Relaxed structures from a DFT study of interstitial Co in HfO2 (P21/c)

They can include metastable forms and reference structures, such as a clean host or a free molecule. Learned potentials proposed many of the starting structures, and made any amorphous part.

A periodic cell (CoHf48O96, net moment 1 μB), relaxed in HSE06:
145
Lattice="-4.2489 10.3633 -5.2169 4.2489 10.3633 5.2169 11.0918 -5.1816 -5.2374" pbc="T T T"
Hf 7.632 5.399 -8.884
O 6.126 6.531 -7.934
O 6.622 3.85 -7.714
O 6.66 9.034 -7.734
O 8.484 0.879 -7.045
O 3.365 6.003 -7.047
O 8.456 6.037 -7.023
O 8.466 11.239 -7.027
Hf 5.086 10.14 -6.753
Hf 5.067 4.953 -6.732
Hf 7.299 2.372 -6.313
Hf 2.215 7.533 -6.343
Hf 7.303 7.564 -6.309
O -1.156 8.57 -6.1
O 3.964 8.592 -6.069
O 9.029 -1.716 -6.049
O 3.904 3.442 -6.022
O 9.006 3.468 -6.011
O 9.031 8.641 -6.049
O 10.85 6.437 -5.355
O 0.591 11.634 -5.352
O 10.837 -3.922 -5.348
O 5.737 1.252 -5.348
O 10.843 1.267 -5.349
O 0.645 6.42 -5.347
O 5.752 6.422 -5.334
O 5.73 11.612 -5.338
O 10.848 11.625 -5.346
O 1.291 9.03 -5.2
O 6.214 3.914 -5.106
O 6.23 9.104 -5.113
O 8.045 1.723 -4.428
O 2.968 6.86 -4.448
O 8.052 6.91 -4.422
Co -0.887 10.741 -4.377
O 2.912 12.077 -4.431
O 8.037 12.087 -4.423
O -2.272 12.199 -4.327
Hf 9.761 -2.363 -4.157
Hf -0.409 8.039 -4.194
Hf 4.652 7.977 -4.15
Hf 9.773 7.995 -4.152
Hf 9.756 13.161 -4.152
Hf 4.649 2.797 -4.133
Hf 9.761 2.809 -4.138
Hf 4.636 13.155 -4.141
Hf -0.459 13.293 -4.122
Hf 6.879 0.209 -3.723
Hf 11.966 0.234 -3.71
Hf 1.76 5.401 -3.707
Hf 6.875 5.396 -3.706
Hf 11.988 5.399 -3.71
Hf 1.729 10.531 -3.719
Hf 6.866 10.575 -3.702
Hf 12.008 10.596 -3.723
Hf 6.877 15.748 -3.717
O 8.607 -0.852 -3.443
O 3.477 4.3 -3.411
O 8.592 4.317 -3.423
O -1.778 9.384 -3.35
O 3.471 9.461 -3.418
O 8.595 9.501 -3.437
O 3.477 14.672 -3.428
O 8.596 14.672 -3.435
O 0.137 11.715 -2.752
O 5.317 1.321 -2.736
O 10.411 1.342 -2.731
O 0.212 6.527 -2.731
O 5.31 6.514 -2.73
O 10.421 6.518 -2.743
O 5.293 11.689 -2.728
O 10.425 11.701 -2.74
O 5.305 16.862 -2.748
O 5.823 -1.366 -2.568
O 0.678 3.845 -2.497
O 5.788 3.84 -2.503
O 10.899 3.851 -2.508
O 0.662 9.032 -2.474
O 5.785 9.029 -2.504
O 10.906 9.03 -2.527
O 0.671 14.226 -2.499
O 5.784 14.194 -2.507
O 2.506 0.843 -1.754
O 7.611 0.852 -1.817
O 7.61 6.047 -1.811
O 2.514 6.062 -1.817
O 12.732 6.053 -1.826
O 2.475 11.227 -1.826
O 7.611 11.228 -1.814
O 2.499 16.393 -1.813
Hf 4.275 -0.259 -1.566
Hf 9.338 10.148 -1.55
Hf -0.887 4.979 -1.534
Hf 4.228 4.978 -1.542
Hf 9.33 4.968 -1.537
Hf -0.911 10.132 -1.487
Hf 4.204 10.146 -1.538
Hf 4.227 15.324 -1.533
Hf -0.898 15.352 -1.508
Hf 1.318 2.386 -1.091
Hf 6.449 2.367 -1.094
Hf 11.542 2.38 -1.094
Hf 1.326 7.552 -1.091
Hf 6.439 7.565 -1.097
Hf 11.559 7.563 -1.113
Hf 1.332 12.741 -1.091
Hf 6.431 12.727 -1.088
Hf 1.338 17.913 -1.086
O 8.158 3.448 -0.826
O 3.04 3.476 -0.798
O 13.264 3.46 -0.823
O 3.038 8.648 -0.801
O 8.166 8.637 -0.83
O 3.048 13.814 -0.813
O 9.992 6.438 -0.138
O 4.87 6.452 -0.119
O 4.865 11.612 -0.115
O 0.24 3.941 0.106
O 10.454 3.92 0.1
O 5.364 3.954 0.1
O 0.228 9.111 0.122
O 5.355 9.11 0.109
O 10.478 9.111 0.07
O 0.248 14.297 0.107
O 5.354 14.277 0.108
O 0.229 19.475 0.116
O 2.058 6.916 0.807
O 7.188 6.911 0.791
O 12.29 6.912 0.787
O 2.065 12.087 0.796
O 7.173 12.079 0.813
O 2.089 17.265 0.78
Hf 3.786 7.99 1.082
Hf 8.918 7.981 1.052
Hf 3.792 13.165 1.081
Hf 6.024 5.418 1.518
Hf 6.012 10.566 1.532
O 2.617 4.385 1.808
O 2.615 9.499 1.806
O 7.738 9.492 1.779
O 2.623 14.677 1.799
O 4.446 6.526 2.499
O 4.451 11.7 2.502
O 4.924 9.031 2.723
Hf 3.355 10.143 3.696

A periodic cell (CoHf48O96, charge +1, net moment 2 μB), relaxed in HSE06:
145
Lattice="-4.2489 10.3633 -5.2169 4.2489 10.3633 5.2169 11.0918 -5.1816 -5.2374" pbc="T T T"
Hf 7.74 5.386 -8.937
O 6.19 6.516 -7.931
O 6.668 3.851 -7.717
O 6.648 9.03 -7.727
O 8.537 6.075 -7.06
O 8.482 0.866 -7.045
O 3.373 6.054 -7.031
O 8.474 11.227 -7.038
Hf 5.079 10.157 -6.756
Hf 5.085 4.972 -6.745
Hf 7.292 2.348 -6.332
Hf 2.195 7.562 -6.322
Hf 7.279 7.59 -6.311
O 9.056 3.447 -6.085
O -1.194 8.626 -6.051
O 9.026 -1.727 -6.04
O 3.918 3.457 -6.031
O 3.91 8.649 -6.035
O 9.011 8.639 -6.024
O 10.834 6.426 -5.364
O 10.845 -3.935 -5.339
O 5.738 1.258 -5.345
O 10.849 1.253 -5.346
O 0.629 6.436 -5.346
O 5.708 6.449 -5.303
O 0.634 11.623 -5.349
O 5.738 11.625 -5.345
O 10.849 11.616 -5.343
Co 8.535 5.182 -5.234
O 6.235 3.937 -5.104
O 1.115 9.113 -5.143
O 6.221 9.111 -5.123
O 8.059 1.724 -4.444
O 2.917 6.921 -4.411
O 8.014 6.916 -4.383
O -2.18 12.073 -4.413
O 2.948 12.096 -4.433
O 8.043 12.09 -4.429
Hf 9.791 2.773 -4.157
Hf -0.443 7.962 -4.173
Hf 9.763 -2.377 -4.148
Hf 4.634 2.797 -4.146
Hf 4.638 8.002 -4.143
Hf 9.778 8.015 -4.136
Hf -0.465 13.167 -4.139
Hf 4.665 13.181 -4.146
Hf 9.763 13.168 -4.148
Hf 6.875 0.216 -3.712
Hf 11.991 0.206 -3.712
Hf 1.76 5.391 -3.704
Hf 11.984 5.392 -3.723
Hf 1.799 10.581 -3.746
Hf 6.867 10.585 -3.701
Hf 11.993 10.581 -3.717
Hf 6.88 15.762 -3.705
Hf 6.711 5.402 -3.572
O 8.595 -0.864 -3.43
O 3.49 4.327 -3.418
O 8.532 4.288 -3.408
O -1.602 9.492 -3.449
O 3.504 9.526 -3.437
O 8.588 9.498 -3.423
O 3.481 14.678 -3.423
O 8.604 14.682 -3.421
O 10.401 6.512 -2.751
O 0.225 11.687 -2.755
O 5.312 1.345 -2.738
O 10.422 1.333 -2.741
O 0.186 6.506 -2.729
O 5.23 6.556 -2.671
O 5.304 11.708 -2.728
O 10.42 11.698 -2.734
O 5.312 16.88 -2.733
O 0.748 8.989 -2.56
O 5.792 -1.331 -2.521
O 0.674 3.837 -2.503
O 10.88 3.847 -2.537
O 5.753 3.858 -2.476
O 5.792 9.039 -2.502
O 10.898 9.028 -2.517
O 0.666 14.2 -2.493
O 5.796 14.215 -2.512
O 2.497 0.867 -1.808
O 7.615 0.876 -1.823
O 2.474 6.019 -1.794
O 12.715 6.045 -1.83
O 7.58 6.053 -1.782
O 2.488 11.218 -1.812
O 7.614 11.237 -1.815
O 2.495 16.399 -1.8
Hf -0.733 10.143 -1.659
Hf 4.221 -0.214 -1.542
Hf -0.889 4.96 -1.529
Hf 4.179 4.964 -1.485
Hf 9.329 4.977 -1.531
Hf 9.326 10.145 -1.534
Hf 4.218 10.154 -1.526
Hf -0.897 15.329 -1.519
Hf 4.223 15.33 -1.538
Hf 1.313 2.364 -1.084
Hf 6.443 2.378 -1.092
Hf 11.555 2.377 -1.103
Hf 1.34 7.543 -1.088
Hf 6.421 7.583 -1.057
Hf 11.555 7.558 -1.103
Hf 1.344 12.747 -1.085
Hf 6.437 12.742 -1.097
Hf 1.324 17.918 -1.09
O 3.03 3.449 -0.798
O 8.158 3.472 -0.818
O 13.271 3.459 -0.821
O 3.061 8.623 -0.82
O 8.155 8.642 -0.811
O 3.053 13.815 -0.812
O 4.863 6.432 -0.088
O 9.984 6.442 -0.13
O 4.872 11.619 -0.117
O 0.24 3.92 0.114
O 5.344 3.922 0.118
O 10.473 3.934 0.087
O 0.27 9.096 0.072
O 5.349 9.109 0.115
O 10.47 9.11 0.091
O 0.24 14.287 0.114
O 5.355 14.289 0.103
O 0.243 19.466 0.116
O 2.068 6.896 0.805
O 7.172 6.919 0.82
O 12.297 6.904 0.787
O 2.06 12.087 0.801
O 7.174 12.093 0.798
O 2.072 17.266 0.797
Hf 3.783 7.983 1.091
Hf 8.903 7.991 1.076
Hf 3.79 13.166 1.084
Hf 6.006 5.396 1.528
Hf 6.004 10.578 1.524
O 2.612 4.305 1.809
O 2.605 9.491 1.801
O 7.732 9.509 1.786
O 2.613 14.671 1.801
O 4.435 6.513 2.507
O 4.431 11.693 2.498
O 4.915 9.028 2.719
Hf 3.347 10.147 3.692

A periodic cell (CoHf48O96, charge +2, net moment 1 μB), relaxed in HSE06:
145
Lattice="-4.2489 10.3633 -5.2169 4.2489 10.3633 5.2169 11.0918 -5.1816 -5.2374" pbc="T T T"
Hf 7.728 5.393 -8.931
O 6.169 6.521 -7.958
O 6.652 3.843 -7.727
O 6.664 9.029 -7.741
O 8.493 11.215 -7.054
O 8.476 0.861 -7.048
O 8.459 6.036 -7.027
O 3.371 6.062 -7.037
Hf 5.092 4.97 -6.754
Hf 5.091 10.146 -6.771
Hf 7.289 2.366 -6.313
Hf 2.209 7.569 -6.307
Hf 7.298 7.558 -6.323
O 9.036 -1.718 -6.051
O 9.014 3.427 -6.043
O 3.902 3.471 -6.032
O -1.203 8.634 -6.031
O 9.037 8.622 -6.034
O 3.913 8.652 -6.026
O 10.859 -3.923 -5.353
O 10.853 1.246 -5.362
O 5.771 11.641 -5.379
O 5.722 1.258 -5.327
O 0.633 6.446 -5.335
O 5.728 6.444 -5.344
O 10.759 6.388 -5.286
O 0.67 11.613 -5.305
O 10.854 11.601 -5.345
O 6.211 3.923 -5.115
O 1.097 9.099 -5.112
O 6.216 9.126 -5.123
O 8.034 1.718 -4.417
O 2.932 6.911 -4.417
O 8.006 6.927 -4.407
O -2.173 12.074 -4.415
O 8.033 12.105 -4.434
O 2.968 12.143 -4.319
Hf 4.873 13.183 -4.285
Hf 9.781 -2.366 -4.155
Hf 9.758 2.793 -4.156
Hf 4.645 2.805 -4.139
Hf -0.48 7.976 -4.14
Hf 4.652 7.989 -4.145
Hf 9.705 7.986 -4.097
Hf -0.471 13.156 -4.129
Hf 9.772 13.169 -4.145
Hf 6.868 0.217 -3.688
Hf 11.991 0.206 -3.737
Hf 1.761 5.398 -3.696
Hf 6.861 5.391 -3.709
Hf 11.972 5.363 -3.682
Hf 1.709 10.517 -3.7
Hf 6.885 10.579 -3.708
Hf 11.979 10.581 -3.697
Hf 6.914 15.794 -3.71
O 8.594 -0.86 -3.42
O 3.476 4.315 -3.416
O 8.599 4.327 -3.444
O -1.641 9.483 -3.41
O 3.462 9.51 -3.409
O 8.577 9.511 -3.414
O 3.462 14.583 -3.406
O 8.61 14.691 -3.441
O 10.439 1.328 -2.755
O 5.287 11.726 -2.751
O 5.306 1.344 -2.71
O 0.193 6.519 -2.73
O 5.303 6.519 -2.725
O 10.415 6.523 -2.714
O 0.166 11.679 -2.673
O 10.406 11.698 -2.727
O 5.297 16.87 -2.724
Co 2.989 12.954 -2.615
O 5.812 14.23 -2.557
O 5.785 -1.337 -2.501
O 0.673 3.838 -2.521
O 5.79 3.846 -2.493
O 10.904 3.84 -2.537
O 0.681 9.039 -2.507
O 5.783 9.034 -2.507
O 10.88 9.035 -2.496
O 0.691 14.183 -2.479
O 2.502 0.867 -1.814
O 7.613 0.88 -1.769
O 7.616 6.049 -1.822
O 12.72 6.037 -1.807
O 2.498 6.052 -1.809
O 7.593 11.232 -1.814
O 2.516 11.326 -1.824
O 2.516 16.399 -1.821
Hf 9.346 5.001 -1.569
Hf 4.217 -0.216 -1.534
Hf -0.89 4.965 -1.543
Hf 4.211 4.97 -1.529
Hf -0.936 10.115 -1.52
Hf 4.254 10.118 -1.524
Hf 9.328 10.158 -1.514
Hf -0.906 15.329 -1.523
Hf 4.269 15.392 -1.531
Hf 11.614 2.377 -1.154
Hf 1.333 2.377 -1.092
Hf 6.441 2.407 -1.092
Hf 6.447 7.546 -1.096
Hf 1.32 7.556 -1.086
Hf 11.561 7.571 -1.095
Hf 6.449 12.752 -1.102
Hf 1.326 17.919 -1.086
Hf 1.105 12.726 -0.945
O 3.01 13.765 -0.911
O 3.061 3.448 -0.803
O 13.313 3.436 -0.844
O 8.195 3.468 -0.821
O 8.155 8.64 -0.81
O 3.027 8.683 -0.803
O 4.868 6.444 -0.112
O 9.989 6.451 -0.114
O 4.862 11.619 -0.136
O 10.56 3.975 0.034
O 0.257 3.924 0.096
O 5.365 3.926 0.123
O 0.238 9.094 0.1
O 5.359 9.102 0.098
O 10.466 9.118 0.111
O 0.208 14.267 0.148
O 5.308 14.295 0.074
O 0.25 19.465 0.113
O 2.072 6.906 0.796
O 7.2 6.862 0.789
O 12.305 6.936 0.792
O 2.032 12.077 0.807
O 7.166 12.097 0.79
O 2.065 17.257 0.795
Hf 3.78 7.999 1.083
Hf 8.907 7.989 1.072
Hf 3.786 13.139 1.078
Hf 5.973 5.427 1.51
Hf 6.016 10.575 1.515
O 2.634 4.313 1.8
O 2.611 9.496 1.808
O 7.729 9.493 1.795
O 2.614 14.665 1.755
O 4.444 6.512 2.493
O 4.437 11.699 2.479
O 4.924 9.026 2.711
Hf 3.366 10.154 3.695

A periodic cell (CoHf48O96, charge +3, net moment 2 μB), relaxed in HSE06:
145
Lattice="-4.2489 10.3633 -5.2169 4.2489 10.3633 5.2169 11.0918 -5.1816 -5.2374" pbc="T T T"
Hf 7.749 5.401 -8.932
O 6.184 6.521 -7.961
O 6.66 9.041 -7.752
O 6.672 3.856 -7.742
O 8.477 11.244 -7.052
O 8.482 0.871 -7.046
O 3.366 6.038 -7.032
O 8.496 6.063 -7.04
Hf 5.094 4.969 -6.771
Hf 5.083 10.155 -6.766
Hf 7.299 2.38 -6.326
Hf 2.194 7.549 -6.318
Hf 7.304 7.568 -6.337
O 9.01 -1.721 -6.025
O 3.922 3.453 -6.037
O 9.049 3.451 -6.04
O -1.206 8.633 -6.022
O 3.914 8.639 -6.045
O 9.027 8.65 -6.043
O 10.847 -3.921 -5.363
O 10.856 1.265 -5.354
O 5.744 6.437 -5.359
O 5.751 11.628 -5.355
O 5.735 1.258 -5.338
O 0.627 6.43 -5.322
O 10.828 6.464 -5.29
O 0.614 11.602 -5.315
O 10.852 11.618 -5.35
O 6.234 9.118 -5.159
O 6.222 3.924 -5.123
O 1.109 9.103 -5.098
O 8.074 12.115 -4.458
O 8.035 1.729 -4.424
O 2.946 6.903 -4.436
O 8.02 6.928 -4.412
O -2.178 12.094 -4.419
O 2.918 12.058 -4.351
Hf 9.726 2.787 -4.151
Hf 4.68 7.951 -4.196
Hf 9.792 13.191 -4.166
Hf 9.763 -2.367 -4.143
Hf 4.657 2.802 -4.135
Hf -0.471 7.977 -4.135
Hf 9.722 8.015 -4.147
Hf -0.466 13.173 -4.144
Hf 4.647 13.159 -4.142
Hf 6.937 10.594 -3.783
Hf 6.862 0.212 -3.69
Hf 11.986 0.215 -3.719
Hf 1.776 5.415 -3.7
Hf 6.872 5.383 -3.716
Hf 1.75 10.524 -3.706
Hf 11.974 10.582 -3.699
Hf 6.873 15.754 -3.695
Hf 11.705 5.413 -3.546
O 8.632 9.556 -3.457
O 8.59 -0.856 -3.429
O 3.474 4.311 -3.415
O 8.617 4.336 -3.422
O -1.612 9.51 -3.408
O 3.518 9.477 -3.4
O 3.48 14.664 -3.409
O 8.603 14.676 -3.443
O 5.343 11.678 -2.767
O 5.285 1.326 -2.719
O 10.427 1.354 -2.746
O 0.186 6.507 -2.714
O 5.307 6.506 -2.737
O 10.301 6.568 -2.657
O 0.259 11.705 -2.688
O 10.418 11.718 -2.736
O 5.296 16.867 -2.71
O 5.905 8.977 -2.587
O 5.772 -1.339 -2.5
O 5.787 3.827 -2.508
O 0.678 3.857 -2.51
O 10.863 3.867 -2.477
O 0.689 9.023 -2.481
O 10.898 9.04 -2.507
O 0.659 14.225 -2.505
O 5.778 14.191 -2.498
O 2.476 0.854 -1.816
O 7.602 0.869 -1.801
O 7.573 5.989 -1.787
O 2.532 6.115 -1.819
O 12.688 6.069 -1.844
O 7.588 11.21 -1.822
O 2.496 16.398 -1.801
Hf 4.5 10.132 -1.698
O 2.535 11.153 -1.655
Hf 4.208 -0.219 -1.53
Hf -0.911 4.948 -1.524
Hf 4.232 4.963 -1.546
Hf 9.268 4.951 -1.461
Hf -0.904 10.158 -1.519
Hf 9.333 10.162 -1.528
Hf -0.919 15.35 -1.528
Hf 4.219 15.33 -1.525
Hf 1.336 2.386 -1.089
Hf 6.413 2.355 -1.078
Hf 11.558 2.386 -1.102
Hf 1.272 7.518 -1.099
Hf 6.483 7.53 -1.098
Hf 1.254 12.836 -1.099
Hf 6.479 12.758 -1.093
Hf 1.331 17.917 -1.08
Hf 11.525 7.594 -1.048
O 13.287 3.487 -0.893
O 8.131 3.43 -0.786
O 3.048 3.467 -0.811
O 8.185 8.617 -0.832
O 3.019 8.793 -0.779
O 3.022 13.795 -0.791
O 9.972 6.427 -0.085
O 4.857 6.454 -0.116
O 4.831 11.573 -0.136
O 5.377 9.081 0.046
Co 2.556 10.363 -0.003
O 0.238 3.933 0.098
O 5.353 3.928 0.105
O 10.455 3.918 0.111
O 10.461 9.108 0.115
O 0.283 9.154 0.129
O 0.256 14.273 0.109
O 5.35 14.28 0.11
O 0.25 19.488 0.091
O 2.092 6.932 0.785
O 7.178 6.895 0.799
O 12.291 6.906 0.801
O 2.094 11.934 0.772
O 7.157 12.094 0.795
O 2.066 17.26 0.804
Hf 3.859 7.89 1.092
Hf 8.902 7.977 1.093
Hf 3.841 13.209 1.092
Hf 6.032 5.377 1.521
Hf 6.018 10.569 1.512
O 2.579 9.574 1.648
O 2.618 4.328 1.795
O 7.709 9.482 1.795
O 2.581 14.611 1.813
O 4.454 6.502 2.498
O 4.425 11.704 2.474
O 4.855 9.021 2.681
Hf 3.363 10.202 3.699

A periodic cell (CoHf48O96, charge -3), relaxed in HSE06:
145
Lattice="-4.2489 10.3633 -5.2169 4.2489 10.3633 5.2169 11.0918 -5.1816 -5.2374" pbc="T T T"
Hf 7.749 5.394 -8.963
O 6.192 6.515 -7.981
O 6.667 3.842 -7.753
O 6.626 9.04 -7.733
O 8.488 0.889 -7.053
O 8.493 6.058 -7.084
O 3.39 6.068 -7.046
O 8.436 11.235 -7.02
Hf 5.095 4.967 -6.79
Hf 5.061 10.149 -6.75
Hf 7.322 7.564 -6.356
Hf 7.302 2.37 -6.321
Hf 2.177 7.552 -6.324
O 3.923 3.472 -6.06
O 9.049 -1.704 -6.041
O 9.001 3.483 -6.015
O 3.901 8.643 -6.028
O -1.204 8.701 -5.983
O 9.013 8.652 -6.041
O 10.861 -3.917 -5.355
O 10.853 6.432 -5.361
O 5.739 6.452 -5.388
O 5.722 1.268 -5.347
O 10.835 1.265 -5.339
O 0.616 6.45 -5.328
O 0.616 11.611 -5.349
O 5.73 11.6 -5.337
O 10.847 11.617 -5.332
O 6.216 3.924 -5.163
O 1.116 9.101 -5.099
O 6.219 9.095 -5.116
O 8.089 6.863 -4.551
O 8.028 1.706 -4.433
O 2.929 6.901 -4.434
O 2.931 12.049 -4.438
O -2.161 12.077 -4.429
O 8.034 12.089 -4.408
Hf 9.773 -2.363 -4.152
Hf 4.673 2.83 -4.155
Hf 9.765 7.984 -4.161
Hf 9.784 13.156 -4.175
Hf 9.727 2.834 -4.107
Hf -0.463 7.992 -4.129
Hf 4.655 7.98 -4.13
Hf -0.435 13.21 -4.13
Hf 4.633 13.17 -4.116
Hf 6.854 5.435 -3.777
Hf 6.835 0.181 -3.716
Hf 11.986 0.237 -3.695
Hf 1.758 5.408 -3.695
Hf 11.976 5.377 -3.671
Hf 1.753 10.572 -3.704
Hf 6.872 10.558 -3.699
Hf 11.986 10.601 -3.737
Hf 6.887 15.765 -3.718
O 8.581 -0.866 -3.429
O 3.469 4.31 -3.439
O 8.538 4.295 -3.396
O -1.639 9.482 -3.396
O 3.468 9.476 -3.411
O 8.595 9.486 -3.432
O 8.609 14.679 -3.442
O 3.457 14.559 -3.296
O 5.254 6.468 -2.795
O 5.305 1.357 -2.738
O 10.392 1.354 -2.729
O 0.189 6.523 -2.714
O 10.42 6.539 -2.74
O 0.191 11.677 -2.74
O 5.304 11.683 -2.73
O 10.42 11.7 -2.733
O 5.309 16.8 -2.708
O 5.774 -1.351 -2.487
O 0.671 3.868 -2.491
O 5.8 3.854 -2.532
O 10.843 3.882 -2.461
O 0.668 9.026 -2.477
O 5.78 9.007 -2.507
O 10.917 9.047 -2.528
O 0.634 14.17 -2.493
O 5.824 14.189 -2.486
O 7.661 6.238 -2.114
O 2.503 0.913 -1.82
O 7.595 0.858 -1.817
O 2.493 6.055 -1.821
O 12.744 6.063 -1.815
O 2.5 11.228 -1.816
O 7.608 11.207 -1.795
Hf 4.224 -0.211 -1.555
O 2.425 16.197 -1.646
Hf -0.885 4.989 -1.519
Hf 4.236 4.965 -1.544
Hf 9.166 5.071 -1.453
Hf -0.896 10.147 -1.518
Hf 4.223 10.139 -1.533
Hf 9.353 10.125 -1.519
Hf -0.879 15.341 -1.53
Hf 4.225 15.28 -1.497
Hf 1.408 17.89 -1.188
Hf 1.325 2.399 -1.069
Hf 6.422 2.383 -1.093
Hf 11.51 2.398 -1.086
Hf 1.34 7.554 -1.058
Hf 11.563 7.581 -1.103
Hf 1.32 12.735 -1.097
Hf 6.454 12.745 -1.112
Hf 6.501 7.523 -0.988
O 8.226 8.591 -0.867
O 8.142 3.439 -0.807
O 3.029 3.487 -0.799
O 13.241 3.467 -0.809
O 3.04 8.65 -0.8
O 3.057 13.752 -0.773
O 4.821 6.415 -0.188
O 10.128 6.434 -0.14
O 4.868 11.673 -0.125
O 0.251 3.941 0.119
O 5.352 3.925 0.086
O 0.219 9.099 0.145
O 10.508 9.124 0.073
O 5.346 9.216 0.087
O 0.243 14.281 0.116
O 5.348 14.303 0.117
O 0.233 19.473 0.088
O 10.431 3.914 0.154
O 7.679 6.093 0.224
O 2.078 6.867 0.79
O 12.345 6.906 0.797
O 2.049 12.073 0.826
O 7.18 12.178 0.785
O 2.085 17.276 0.8
Hf 8.75 7.822 1.049
Hf 3.868 7.937 1.083
Hf 3.756 13.176 1.094
Hf 6.135 5.573 1.52
Hf 5.998 10.718 1.507
Co 6.425 8.245 1.554
O 7.808 9.675 1.698
O 2.565 4.28 1.82
O 2.598 9.463 1.829
O 2.612 14.695 1.804
O 4.301 6.447 2.535
O 4.417 11.736 2.51
O 4.924 9.079 2.711
Hf 3.348 10.13 3.686

A periodic cell (CoHf48O96, charge -2, net moment 1 μB), relaxed in HSE06:
145
Lattice="-4.2489 10.3633 -5.2169 4.2489 10.3633 5.2169 11.0918 -5.1816 -5.2374" pbc="T T T"
Hf 7.774 5.264 -8.871
O 6.148 6.522 -7.936
O 6.513 3.851 -7.708
O 6.665 9.036 -7.73
O 3.35 6.043 -7.055
O 8.495 0.861 -7.049
O 8.446 6.02 -7.018
O 8.465 11.248 -7.021
Hf 5.083 10.133 -6.755
Hf 5.054 4.98 -6.742
Hf 7.443 2.464 -6.384
Hf 2.169 7.549 -6.317
Hf 7.294 7.544 -6.335
O -1.158 8.486 -6.148
O 3.939 8.616 -6.051
O 9.029 8.628 -6.058
O 9.039 -1.729 -6.04
O 3.886 3.469 -6.016
O 8.959 3.65 -5.757
O 10.856 -3.946 -5.358
O 5.785 1.298 -5.388
O 10.849 6.422 -5.359
O 10.815 11.609 -5.368
O 0.647 11.67 -5.37
O 10.834 1.272 -5.333
O 0.649 6.405 -5.339
O 5.744 6.444 -5.339
O 5.729 11.611 -5.328
O 1.255 9.039 -5.176
O 6.213 3.946 -5.107
O 6.232 9.105 -5.116
O 8.089 1.713 -4.453
O 2.972 6.861 -4.444
O 8.053 6.896 -4.429
O 2.926 12.061 -4.431
O 8.034 12.083 -4.423
Co -0.932 10.891 -4.319
O -2.295 12.27 -4.294
Hf 4.674 2.807 -4.153
Hf 4.644 7.988 -4.153
Hf 9.771 7.974 -4.158
Hf 9.789 -2.399 -4.144
Hf 9.774 2.844 -4.086
Hf -0.585 8.139 -4.142
Hf 4.625 13.152 -4.128
Hf 9.747 13.17 -4.142
Hf -0.453 13.325 -4.13
Hf 6.896 0.24 -3.739
Hf 11.96 0.244 -3.706
Hf 1.739 5.425 -3.705
Hf 6.88 5.397 -3.701
Hf 11.98 5.395 -3.731
Hf 1.683 10.53 -3.721
Hf 6.872 10.571 -3.699
Hf 12.003 10.58 -3.737
Hf 6.86 15.767 -3.704
O 8.611 -0.874 -3.435
O 3.476 4.305 -3.417
O 3.463 9.466 -3.414
O 8.6 9.497 -3.439
O 3.477 14.674 -3.431
O 8.542 14.663 -3.437
O 8.556 4.29 -3.309
O -2.122 8.736 -2.881
O 5.329 1.329 -2.753
O 10.449 11.693 -2.783
O 10.421 1.338 -2.702
O 0.198 6.524 -2.71
O 5.322 6.522 -2.737
O 10.418 6.51 -2.74
O 5.305 11.69 -2.72
O 0.18 11.782 -2.731
O 5.28 16.878 -2.739
O 5.812 -1.348 -2.546
O 0.68 3.845 -2.487
O 5.789 3.849 -2.507
O 10.902 3.864 -2.483
O 0.686 9.022 -2.469
O 5.788 9.039 -2.506
O 10.904 9.018 -2.52
O 5.769 14.204 -2.489
O 0.674 14.258 -2.499
O 7.641 0.882 -1.839
O 2.52 6.077 -1.822
O 7.617 6.079 -1.796
O 12.735 6.058 -1.835
O 2.485 11.234 -1.824
O 7.631 11.248 -1.824
O 2.487 16.37 -1.848
O 2.5 0.863 -1.743
Hf 4.226 4.988 -1.56
Hf -0.951 10.103 -1.609
Hf 4.231 -0.27 -1.487
Hf -0.881 4.978 -1.527
Hf 9.325 4.977 -1.501
Hf 4.193 10.152 -1.544
Hf 9.372 10.183 -1.55
Hf -0.909 15.345 -1.51
Hf 4.216 15.334 -1.516
Hf 1.317 2.389 -1.066
Hf 6.454 2.366 -1.103
Hf 11.54 2.38 -1.078
Hf 1.308 7.557 -1.087
Hf 6.45 7.587 -1.093
Hf 11.571 7.563 -1.108
Hf 1.316 12.733 -1.094
Hf 6.435 12.736 -1.082
Hf 1.318 17.881 -1.117
O 3.042 3.496 -0.803
O 8.153 3.466 -0.786
O 13.255 3.474 -0.815
O 3.043 8.647 -0.804
O 8.169 8.682 -0.813
O 3.04 13.819 -0.805
O 4.878 6.469 -0.132
O 9.993 6.463 -0.122
O 4.87 11.616 -0.115
O 0.236 3.949 0.114
O 10.448 3.927 0.116
O 5.375 3.974 0.084
O 0.269 9.08 0.137
O 5.357 9.124 0.11
O 10.483 9.132 0.079
O 0.241 14.281 0.108
O 5.348 14.27 0.124
O 0.243 19.418 0.108
O 2.091 17.149 0.68
O 2.065 6.911 0.808
O 7.193 6.932 0.792
O 12.3 6.902 0.784
O 2.07 12.074 0.789
O 7.191 12.074 0.803
Hf 3.783 8.001 1.073
Hf 8.917 8.02 1.074
Hf 3.789 13.163 1.086
Hf 6.029 5.424 1.5
Hf 6.016 10.578 1.536
O 2.615 4.412 1.808
O 2.613 9.5 1.806
O 7.724 9.503 1.805
O 2.612 14.645 1.821
O 4.44 6.533 2.479
O 4.45 11.701 2.498
O 4.919 9.04 2.715
Hf 3.36 10.146 3.702
